Relaxed point defects in TaNi13Al4Pd2 (P42/m)

Each is one defect in a periodic cell, named by the atoms that it adds and removes. Nearby atoms may have rearranged, and its site needn't be the most stable one. Unless it was free, the lattice is the bulk crystal's, which may come from another functional.

One Al vacancy (Al15Ni52Pd8Ta4, net moment 11.3 μB), relaxed in r2SCAN:
79
Lattice="0 -8.0094 7.2633 -8.0094 0 7.2633 -16.0189 -16.0189 14.5266" pbc="T T T"
Ni -3.298 -2.391 3.621
Ni -4.02 -4.011 5.439
Ni -0.788 -5.509 5.451
Al -4.818 -1.683 5.486
Ni -1.656 -7.136 7.266
Pd -7.143 -6.36 7.269
Ni -4.712 -5.588 7.262
Ni -8.011 -4.007 7.269
Ni -5.627 -3.277 7.261
Al -4.825 -9.694 9.03
Ni -2.507 -8.801 9.078
Ta -8 -8.042 9.081
Ni -5.509 -7.224 9.079
Ni -8.799 -5.522 9.083
Al -6.335 -4.81 9.127
Al -9.715 -3.213 9.125
Ni -5.621 -11.362 10.844
Ni -11.283 -10.392 10.9
Ni -8.871 -9.671 10.912
Pd -6.355 -8.89 10.901
Ni -12.002 -8.009 10.898
Ni -4.007 -8.011 10.894
Pd -9.646 -7.152 10.904
Ni -7.139 -6.354 10.892
Ni -10.439 -4.725 10.891
Ni -8.014 -4.007 10.89
Ni -8.799 -13.52 12.71
Al -6.349 -12.828 12.658
Ni -12.019 -12.02 12.713
Al -9.682 -11.209 12.672
Ni -7.221 -10.508 12.718
Ni -10.5 -8.802 12.72
Ni -13.521 -7.213 12.712
Al -11.209 -6.338 12.748
Al -12.826 -9.691 12.766
Ta -7.981 -7.968 12.758
Ni -9.664 -15.158 14.525
Ni -12.71 -13.597 14.535
Ni -10.389 -12.751 14.529
Ni -13.655 -11.32 14.544
Ni -11.317 -10.438 14.534
Pd -8.876 -9.663 14.536
Ni -14.358 -8.88 14.523
Ni -12.015 -8.011 14.526
Pd -15.115 -14.295 14.606
Al -12.823 -17.677 16.296
Ni -10.501 -16.815 16.344
Ta -16.011 -16.002 16.338
Ni -13.501 -15.203 16.345
Al -11.196 -14.353 16.302
Ni -16.803 -13.492 16.345
Ni -12.077 -12.047 16.338
Ni -15.212 -10.574 16.338
Al -17.682 -11.196 16.39
Ni -16.885 -17.678 18.145
Ni -15.132 -14.309 18.091
Ni -12.759 -13.636 18.137
Ni -13.597 -19.318 18.163
Pd -14.358 -16.877 18.154
Pd -17.674 -15.145 18.151
Ni -18.444 -12.714 18.158
Ni -16.02 -12.017 18.152
Al -14.355 -20.84 19.933
Al -17.701 -19.215 19.912
Ni -15.231 -18.516 19.962
Ni -18.515 -16.812 19.965
Ta -16.009 -16 19.95
Ni -21.53 -15.223 19.982
Al -19.213 -14.349 20.023
Ni -18.408 -20.745 21.785
Ni -16.032 -20.015 21.784
Ni -19.317 -18.441 21.785
Pd -16.885 -17.67 21.776
Ni -22.361 -16.872 21.794
Ni -20.013 -16.022 21.79
Al -19.208 -22.345 23.557
Ni -20.021 -20.016 23.606
Ni -23.235 -18.516 23.609
Ni -20.751 -21.647 25.422
